Relaxed structures: I-42d CuGaSe2(101) on R-3c Al2O3(01-12)

2 cells of CuGaSe2(101) on 3 of Al2O3(01-12), with [1-1-1] along [20-2-1]; the film is strained by +4.9% and +0.3% in the plane and −2.0% along its normal. The learned potential PET-MAD placed the film on the substrate, for up to three pairs of terminations. DFT then relaxed up to 6 Å on each side of the interface, with the rest of the substrate held and the rest of the film rigid, and the same atoms of each slab alone.

The interface (60 Al, 20 Cu, 20 Ga, 90 O and 40 Se atoms), relaxed in r2SCAN+rVV10:
230
Lattice="4.7491 5.1145 0 -9.4981 5.1145 0 0 0 56" pbc="T T F"
O -1.608 1.017 7.357
O -5.515 3.575 7.358
O -0.766 3.575 7.358
O -6.357 6.132 7.357
O -1.608 6.132 7.357
O -5.515 8.689 7.358
Al -0.135 0.123 7.766
Al -2.239 2.68 7.766
Al -4.884 5.237 7.766
Al -0.135 5.237 7.766
Al -6.988 7.795 7.766
Al -2.239 7.795 7.766
O 0.93 1.597 8.271
O -3.304 4.154 8.272
O 1.445 4.154 8.272
O -3.819 6.712 8.271
O 0.93 6.712 8.271
O -3.304 9.268 8.272
Al -4.731 3.032 9.047
Al 0.019 3.032 9.047
Al -7.141 5.589 9.046
Al -2.392 5.589 9.046
Al 2.357 5.589 9.046
Al -4.731 8.146 9.047
O -1.639 2.291 9.496
O -5.484 4.849 9.497
O -0.735 4.849 9.497
O 4.014 4.849 9.497
O -6.388 7.406 9.496
O -1.639 7.406 9.496
O -4.013 3.118 10.773
O 0.736 3.118 10.773
O -7.86 5.676 10.773
O -3.111 5.676 10.773
O 1.638 5.676 10.773
O -4.013 8.232 10.773
Al -2.373 2.348 11.159
Al -4.75 4.905 11.16
Al -0.001 4.905 11.16
Al -7.122 7.462 11.159
Al -2.373 7.463 11.159
Al -4.75 10.02 11.16
O -0.92 1.233 11.866
O -6.203 3.791 11.866
O -1.454 3.791 11.866
O 3.295 3.791 11.866
O -5.669 6.348 11.866
O -0.92 6.348 11.866
Al -4.749 2.676 12.574
Al 0 2.676 12.574
Al -7.124 5.233 12.574
Al -2.375 5.233 12.574
Al 2.375 5.233 12.574
Al -4.749 7.79 12.574
O -3.102 1.909 12.93
O 1.647 1.909 12.93
O -4.022 4.466 12.93
O 0.727 4.466 12.93
O -3.102 7.023 12.93
O -4.022 9.58 12.93
O -0.727 2.763 14.275
O -6.396 5.32 14.275
O -1.647 5.32 14.275
O 3.102 5.32 14.275
O -5.476 7.878 14.275
O -0.727 7.878 14.275
Al -2.374 1.996 14.63
Al -4.749 4.553 14.63
Al 0 4.553 14.63
Al -7.124 7.11 14.63
Al -2.374 7.11 14.63
Al -4.749 9.668 14.63
O -3.295 3.438 15.338
O 1.454 3.438 15.338
O -8.578 5.995 15.338
O -3.829 5.995 15.338
O 0.92 5.995 15.338
O -3.295 8.553 15.338
Al 0 2.323 16.046
Al -7.124 4.881 16.046
Al -2.374 4.881 16.046
Al 2.374 4.881 16.046
Al -4.749 7.438 16.046
Al 0 7.438 16.046
O -1.647 1.556 16.402
O -5.476 4.113 16.402
O -0.727 4.113 16.402
O -6.396 6.671 16.402
O -1.647 6.671 16.402
O -5.476 9.228 16.402
O -4.022 2.411 17.747
O 0.727 2.411 17.747
O -7.851 4.968 17.747
O -3.102 4.968 17.747
O 1.647 4.968 17.747
O -4.022 7.525 17.747
Al -2.375 1.643 18.102
Al -4.749 4.201 18.102
Al 0 4.201 18.102
Al -7.124 6.758 18.102
Al -2.374 6.758 18.102
Al -4.749 9.315 18.102
O -0.92 0.528 18.81
O -1.452 3.079 18.8
O -5.669 5.645 18.797
O -0.92 5.64 18.798
O -6.205 8.203 18.797
O -1.455 8.198 18.792
Al -0.008 1.972 19.529
Al -7.122 4.524 19.496
Al -2.381 4.516 19.502
Al 2.374 4.533 19.518
Al -4.751 7.086 19.5
Al 0.004 7.078 19.52
O -4.02 3.75 19.895
O 0.737 3.756 19.903
O -7.858 6.323 19.891
O -3.11 6.318 19.89
O 1.649 6.313 19.915
O -4.016 8.876 19.878
O -0.721 2.038 21.229
O -6.409 4.573 21.156
O -1.639 4.553 21.156
O 3.107 4.582 21.198
O -0.72 7.136 21.19
O -5.494 7.188 21.174
Al -4.779 3.792 21.618
Al 0.017 3.838 21.619
Al -7.142 6.405 21.6
Al -2.369 6.416 21.589
Al -4.729 8.975 21.576
Al -2.393 1.3 21.657
O -8.568 5.279 22.336
O -3.858 5.259 22.325
O -3.32 2.72 22.419
O 1.447 2.735 22.406
O 0.918 5.269 22.414
O -3.334 7.841 22.36
Al -2.321 4.209 22.848
Al -7.021 4.213 22.913
Al 2.478 4.214 22.924
Al -4.844 6.738 22.864
Al -0.077 1.619 23.024
Al -0.151 6.747 23.091
O -6.329 5.881 23.237
O -1.708 5.867 23.233
O -5.56 3.325 23.313
O 3.146 5.859 23.343
O -0.804 3.324 23.355
O -5.498 8.443 23.389
Cu -4.454 9.134 24.98
Cu -0.757 3.936 25.251
Se -8.095 6.045 25.39
Se -0.056 6.094 25.592
Cu -5.891 5.69 26.271
Se -4.101 7.323 26.519
Se -1.662 2.435 26.775
Cu 1.86 5.578 26.754
Ga -1.661 6.911 27.174
Ga 0.564 1.744 27.429
Se -5.346 3.931 27.814
Se 1.941 3.704 28.032
Ga -2.999 3.444 28.54
Ga -5.206 8.384 28.459
Se -1.726 5.445 29.143
Se -8.847 5.295 29.243
Cu -6.495 4.874 29.694
Cu 0.584 4.893 29.695
Se -2.944 1.762 30.345
Se -5.318 6.877 30.345
Cu -0.621 1.324 30.943
Cu -2.995 6.438 30.943
Se 0.64 3.317 31.538
Se -1.735 8.431 31.538
Ga -4.131 2.844 32.18
Ga -6.505 7.958 32.18
Se -2.907 4.881 32.791
Se 4.216 4.881 32.791
Ga -7.674 4.372 33.383
Ga -0.551 4.372 33.383
Se -6.465 6.405 34.045
Se 0.659 6.405 34.045
Cu -4.133 5.933 34.595
Cu 2.99 5.933 34.595
Se -0.518 2.807 35.236
Se -2.892 7.922 35.236
Cu 1.805 2.369 35.834
Cu -0.57 7.483 35.834
Se -4.058 4.362 36.43
Se 3.065 4.362 36.43
Ga -1.705 3.889 37.072
Ga -4.08 9.003 37.072
Se -7.605 5.926 37.682
Se -0.482 5.926 37.682
Ga -5.249 5.417 38.274
Ga 1.875 5.417 38.274
Se -1.665 2.336 38.937
Se -4.04 7.45 38.937
Cu 0.667 1.864 39.487
Cu -1.708 6.978 39.487
Se -5.216 3.852 40.128
Se 1.908 3.852 40.128
Cu -2.893 3.414 40.726
Cu -5.268 8.528 40.726
Se -8.756 5.407 41.321
Se -1.633 5.407 41.321
Ga -6.403 4.934 41.963
Ga 0.721 4.934 41.963
Se -2.805 1.856 42.574
Se -5.18 6.971 42.574
Ga -0.449 1.348 43.166
Ga -2.823 6.462 43.166
Se 0.727 3.378 43.825
Se -1.647 8.492 43.825
Cu -4.069 2.915 44.383
Cu -6.444 8.03 44.383
Se -2.834 4.901 45.015
Se 4.29 4.901 45.015
Cu -7.67 4.313 45.674
Cu -0.546 4.313 45.674
Se -6.405 6.355 46.126
Se 0.719 6.355 46.126
Ga -4.014 5.97 46.89
Ga 3.109 5.97 46.89
Ga 1.841 2.762 47.456
Ga -0.534 7.876 47.456
Se -0.529 2.889 47.626
Se -2.903 8.004 47.626
Se -4.122 4.381 48.655
Se 3.002 4.381 48.655

The strained slab of I-42d CuGaSe2(101) alone (20 Cu, 20 Ga and 40 Se atoms), relaxed in r2SCAN+rVV10:
80
Lattice="4.7491 5.1145 0 -9.4981 5.1145 0 0 0 38.4" pbc="T T F"
Se -7.7 6.26 7.474
Se -0.576 6.26 7.475
Cu -1.089 4.166 8.088
Cu -3.463 9.28 8.088
Cu -5.912 5.479 8.738
Cu 1.213 5.481 8.739
Se -1.72 2.173 8.963
Se -4.095 7.287 8.963
Ga 0.69 1.745 9.499
Ga -1.684 6.86 9.499
Se -5.26 3.81 10.216
Se 1.864 3.81 10.216
Ga -2.889 3.348 10.777
Ga -5.263 8.462 10.776
Se -8.837 5.38 11.453
Se -1.713 5.38 11.453
Cu -6.524 4.885 11.973
Cu 0.6 4.884 11.973
Se -2.938 1.761 12.622
Se -5.312 6.875 12.622
Cu -0.615 1.323 13.22
Cu -2.989 6.437 13.22
Se 0.646 3.316 13.816
Se -1.729 8.43 13.816
Ga -4.125 2.843 14.458
Ga -6.499 7.957 14.458
Se -2.901 4.88 15.068
Se 4.222 4.879 15.068
Ga -7.668 4.371 15.66
Ga -0.545 4.371 15.66
Se -6.459 6.404 16.323
Se 0.664 6.404 16.323
Cu -4.127 5.932 16.873
Cu 2.996 5.932 16.873
Se -0.512 2.806 17.514
Se -2.887 7.92 17.514
Cu 1.811 2.368 18.112
Cu -0.564 7.482 18.112
Se -4.052 4.361 18.707
Se 3.071 4.361 18.707
Ga -1.699 3.888 19.349
Ga -4.074 9.002 19.349
Se -7.599 5.924 19.96
Se -0.476 5.924 19.96
Ga -5.243 5.416 20.552
Ga 1.881 5.416 20.552
Se -1.659 2.335 21.214
Se -4.034 7.449 21.214
Cu 0.673 1.862 21.764
Cu -1.702 6.977 21.764
Se -5.21 3.851 22.405
Se 1.914 3.851 22.405
Cu -2.887 3.412 23.003
Cu -5.262 8.527 23.003
Se -8.75 5.405 23.599
Se -1.627 5.405 23.599
Ga -6.397 4.933 24.241
Ga 0.727 4.933 24.241
Se -2.799 1.855 24.851
Se -5.174 6.969 24.851
Ga -0.443 1.346 25.443
Ga -2.817 6.461 25.443
Se 0.733 3.377 26.102
Se -1.641 8.491 26.102
Cu -4.063 2.914 26.66
Cu -6.438 8.028 26.66
Se -2.828 4.9 27.293
Se 4.296 4.9 27.293
Cu -7.664 4.312 27.952
Cu -0.54 4.312 27.952
Se -6.399 6.354 28.403
Se 0.725 6.354 28.403
Ga -4.008 5.969 29.168
Ga 3.115 5.969 29.168
Ga 1.847 2.76 29.734
Ga -0.528 7.875 29.734
Se -0.523 2.888 29.903
Se -2.897 8.002 29.903
Se -4.115 4.379 30.932
Se 3.008 4.379 30.932

The interface (60 Al, 20 Cu, 20 Ga, 90 O and 40 Se atoms), relaxed in r2SCAN+rVV10:
230
Lattice="4.7491 5.1145 0 -9.4981 5.1145 0 0 0 56" pbc="T T F"
O -1.608 1.017 7.334
O -5.515 3.575 7.336
O -0.766 3.575 7.336
O -6.357 6.132 7.334
O -1.608 6.132 7.334
O -5.515 8.689 7.336
Al -0.135 0.123 7.743
Al -2.239 2.68 7.743
Al -4.884 5.237 7.743
Al -0.135 5.237 7.743
Al -6.988 7.795 7.743
Al -2.239 7.795 7.743
O 0.93 1.597 8.249
O -3.304 4.154 8.249
O 1.445 4.154 8.249
O -3.819 6.712 8.249
O 0.93 6.712 8.249
O -3.304 9.268 8.249
Al -4.731 3.032 9.025
Al 0.019 3.032 9.025
Al -7.141 5.589 9.024
Al -2.392 5.589 9.024
Al 2.357 5.589 9.024
Al -4.731 8.146 9.025
O -1.639 2.291 9.474
O -5.484 4.849 9.474
O -0.735 4.849 9.474
O 4.014 4.849 9.474
O -6.388 7.406 9.474
O -1.639 7.406 9.474
O -4.013 3.118 10.751
O 0.736 3.118 10.751
O -7.86 5.676 10.75
O -3.111 5.676 10.75
O 1.638 5.676 10.75
O -4.013 8.232 10.751
Al -2.373 2.348 11.136
Al -4.75 4.905 11.137
Al -0.001 4.905 11.137
Al -7.122 7.462 11.136
Al -2.373 7.463 11.136
Al -4.75 10.02 11.137
O -0.92 1.233 11.844
O -6.203 3.791 11.844
O -1.454 3.791 11.844
O 3.295 3.791 11.844
O -5.669 6.348 11.844
O -0.92 6.348 11.844
Al -4.749 2.676 12.552
Al 0 2.676 12.552
Al -7.124 5.233 12.552
Al -2.375 5.233 12.552
Al 2.375 5.233 12.552
Al -4.749 7.79 12.552
O -3.102 1.909 12.907
O 1.647 1.909 12.907
O -4.022 4.466 12.907
O 0.727 4.466 12.907
O -3.102 7.023 12.907
O -4.022 9.58 12.907
O -0.727 2.763 14.253
O -6.396 5.32 14.253
O -1.647 5.32 14.253
O 3.102 5.32 14.253
O -5.476 7.878 14.253
O -0.727 7.878 14.253
Al -2.374 1.996 14.608
Al -4.749 4.553 14.608
Al 0 4.553 14.608
Al -7.124 7.11 14.608
Al -2.374 7.11 14.608
Al -4.749 9.668 14.608
O -3.295 3.438 15.316
O 1.454 3.438 15.316
O -8.578 5.995 15.316
O -3.829 5.995 15.316
O 0.92 5.995 15.316
O -3.295 8.553 15.316
Al 0 2.323 16.024
Al -7.124 4.881 16.024
Al -2.374 4.881 16.024
Al 2.374 4.881 16.024
Al -4.749 7.438 16.024
Al 0 7.438 16.024
O -1.647 1.556 16.379
O -5.476 4.113 16.379
O -0.727 4.113 16.379
O -6.396 6.671 16.379
O -1.647 6.671 16.379
O -5.476 9.228 16.379
O -4.022 2.411 17.724
O 0.727 2.411 17.724
O -7.851 4.968 17.724
O -3.102 4.968 17.724
O 1.647 4.968 17.724
O -4.022 7.525 17.724
Al -2.375 1.643 18.08
Al -4.749 4.201 18.08
Al 0 4.201 18.08
Al -7.124 6.758 18.08
Al -2.374 6.758 18.08
Al -4.749 9.315 18.08
O -0.918 0.53 18.77
O -1.456 3.088 18.785
O -5.668 5.641 18.771
O -0.925 5.64 18.785
O -6.202 8.197 18.77
O -1.45 8.196 18.789
Al 0.013 1.961 19.497
Al -7.123 4.538 19.495
Al -2.366 4.519 19.493
Al 2.371 4.518 19.478
Al -4.773 7.092 19.491
Al -0.003 7.082 19.499
O -3.128 6.308 19.838
O -4.01 3.758 19.897
O 0.729 3.756 19.871
O -7.839 6.32 19.886
O 1.64 6.32 19.863
O -4.007 8.869 19.878
O 3.111 4.562 21.123
O -0.717 2.036 21.158
O -6.367 4.595 21.152
O -1.637 4.651 21.212
O -5.437 7.128 21.184
O -0.764 7.102 21.175
Al -2.452 6.448 21.49
Al -2.36 1.277 21.559
Al 0.017 3.802 21.607
Al -4.718 3.89 21.619
Al -7.097 6.416 21.63
Al -4.736 8.934 21.61
O -3.3 2.729 22.332
O 0.911 5.268 22.314
O 1.449 2.719 22.387
O -8.56 5.271 22.379
O -3.714 5.307 22.41
O -3.26 7.838 22.364
Al -6.992 4.214 22.886
Al -2.241 4.18 22.905
Al 2.486 4.191 22.861
Al -0.05 6.77 22.863
Al -0.123 1.615 23.01
Al -4.821 6.787 23.096
O 3.066 5.87 23.196
O -5.509 3.309 23.25
O -0.78 3.298 23.284
O -6.34 5.864 23.3
O -5.511 8.463 23.278
O -1.366 5.78 23.664
Se -3.737 6.386 25.4
Se -0.559 0.987 25.6
Ga -1.367 6.088 25.559
Se -4.425 2.729 26.1
Se 2.644 3.039 26.388
Ga -2.159 2.26 26.913
Ga -8.194 6.313 26.929
Ga -4.639 7.621 27.183
Se -1.05 4.423 27.411
Se -7.774 4.209 27.903
Cu -5.36 3.716 28.1
Cu 1.259 3.981 28.13
Se -4.52 5.88 28.887
Se 2.609 5.894 28.868
Cu 0.231 0.324 29.424
Cu -2.161 5.354 29.363
Se 1.398 2.377 30.014
Se -0.935 7.376 30.026
Ga -5.764 6.933 30.675
Ga 1.36 6.933 30.675
Se -2.166 3.856 31.285
Se -4.54 8.97 31.285
Ga 0.191 3.347 31.877
Ga -2.184 8.462 31.877
Se -5.724 5.38 32.54
Se 1.4 5.38 32.54
Cu -3.392 4.908 33.09
Cu 3.732 4.908 33.09
Se 0.223 1.782 33.731
Se -2.151 6.896 33.731
Cu -6.952 6.458 34.329
Cu 0.172 6.458 34.329
Se -3.317 3.337 34.924
Se -5.691 8.451 34.924
Ga -0.964 2.864 35.566
Ga -3.338 7.978 35.566
Se -6.864 4.901 36.177
Se 0.26 4.901 36.177
Ga -4.508 4.392 36.769
Ga 2.616 4.392 36.769
Se -0.924 1.311 37.431
Se -3.298 6.425 37.431
Cu -8.09 5.953 37.981
Cu -0.966 5.953 37.981
Se -4.475 2.827 38.622
Se -6.849 7.941 38.622
Cu -2.152 2.388 39.22
Cu -4.526 7.503 39.22
Se -8.015 4.381 39.816
Se -0.891 4.381 39.816
Ga -5.662 3.909 40.458
Ga 1.462 3.909 40.458
Se -4.438 5.945 41.068
Se 2.685 5.945 41.068
Ga 0.293 0.323 41.66
Ga -2.082 5.437 41.66
Se 1.502 2.356 42.323
Se -0.873 7.47 42.323
Cu -3.29 1.883 42.873
Cu -5.665 6.998 42.873
Se -2.049 3.872 43.514
Se -4.424 8.986 43.514
Cu 0.252 3.412 44.122
Cu -2.122 8.527 44.122
Se -5.639 5.412 44.69
Se 1.485 5.412 44.69
Ga -3.318 4.897 45.335
Ga 3.806 4.897 45.335
Se 0.319 1.797 45.917
Se -2.055 6.912 45.917
Ga -6.826 6.365 46.627
Ga 0.298 6.365 46.627
Se -3.175 3.309 47.173
Se -5.55 8.424 47.173
Cu -0.57 3.347 47.398
Cu -2.945 8.462 47.398
Cu -5.104 4.192 48.001
Cu 2.02 4.192 48.001
Se -7.021 5.166 48.669
Se 0.102 5.166 48.669

The strained slab of I-42d CuGaSe2(101) alone (20 Cu, 20 Ga and 40 Se atoms), relaxed in r2SCAN+rVV10:
80
Lattice="4.7491 5.1145 0 -9.4981 5.1145 0 0 0 38.4" pbc="T T F"
Se -0.893 1.353 7.48
Se -3.267 6.467 7.479
Se -4.457 2.914 8.457
Se 2.668 2.914 8.457
Ga -8.405 6.271 8.678
Ga -1.283 6.272 8.678
Ga -2.203 2.327 9.213
Ga -4.576 7.441 9.214
Se -8.026 4.324 9.988
Se -0.902 4.323 9.987
Cu -5.649 3.8 10.365
Cu 1.476 3.802 10.364
Se -4.547 5.877 11.1
Se 2.577 5.878 11.1
Cu 0.148 0.328 11.686
Cu -2.227 5.441 11.685
Se 1.408 2.316 12.287
Se -0.966 7.429 12.288
Ga -5.768 6.923 12.926
Ga 1.356 6.923 12.926
Se -2.17 3.845 13.536
Se -4.545 8.96 13.536
Ga 0.186 3.337 14.129
Ga -2.188 8.451 14.129
Se -5.728 5.37 14.791
Se 1.396 5.37 14.791
Cu -3.396 4.898 15.341
Cu 3.727 4.898 15.341
Se 0.219 1.771 15.982
Se -2.155 6.886 15.982
Cu -6.956 6.448 16.58
Cu 0.168 6.448 16.58
Se -3.321 3.326 17.175
Se -5.695 8.441 17.175
Ga -0.968 2.853 17.817
Ga -3.342 7.968 17.817
Se -6.868 4.89 18.428
Se 0.255 4.89 18.428
Ga -4.512 4.382 19.02
Ga 2.612 4.382 19.02
Se -0.928 1.3 19.682
Se -3.302 6.415 19.682
Cu -8.094 5.943 20.233
Cu -0.971 5.943 20.233
Se -4.479 2.816 20.874
Se -6.853 7.931 20.874
Cu -2.156 2.378 21.472
Cu -4.53 7.493 21.472
Se -8.019 4.371 22.067
Se -0.895 4.371 22.067
Ga -5.666 3.898 22.709
Ga 1.458 3.898 22.709
Se -4.443 5.935 23.319
Se 2.681 5.935 23.319
Ga 0.289 0.312 23.912
Ga -2.086 5.427 23.912
Se 1.498 2.345 24.574
Se -0.877 7.46 24.574
Cu -3.294 1.873 25.124
Cu -5.669 6.988 25.124
Se -2.053 3.861 25.765
Se -4.428 8.976 25.765
Cu 0.248 3.402 26.373
Cu -2.126 8.516 26.373
Se -5.643 5.402 26.942
Se 1.481 5.401 26.942
Ga -3.322 4.886 27.587
Ga 3.801 4.886 27.587
Se 0.315 1.787 28.168
Se -2.059 6.901 28.168
Ga -6.83 6.355 28.878
Ga 0.294 6.355 28.878
Se -3.179 3.299 29.424
Se -5.554 8.413 29.424
Cu -0.574 3.337 29.649
Cu -2.949 8.452 29.649
Cu -5.108 4.181 30.252
Cu 2.016 4.181 30.252
Se -7.025 5.156 30.921
Se 0.098 5.156 30.921
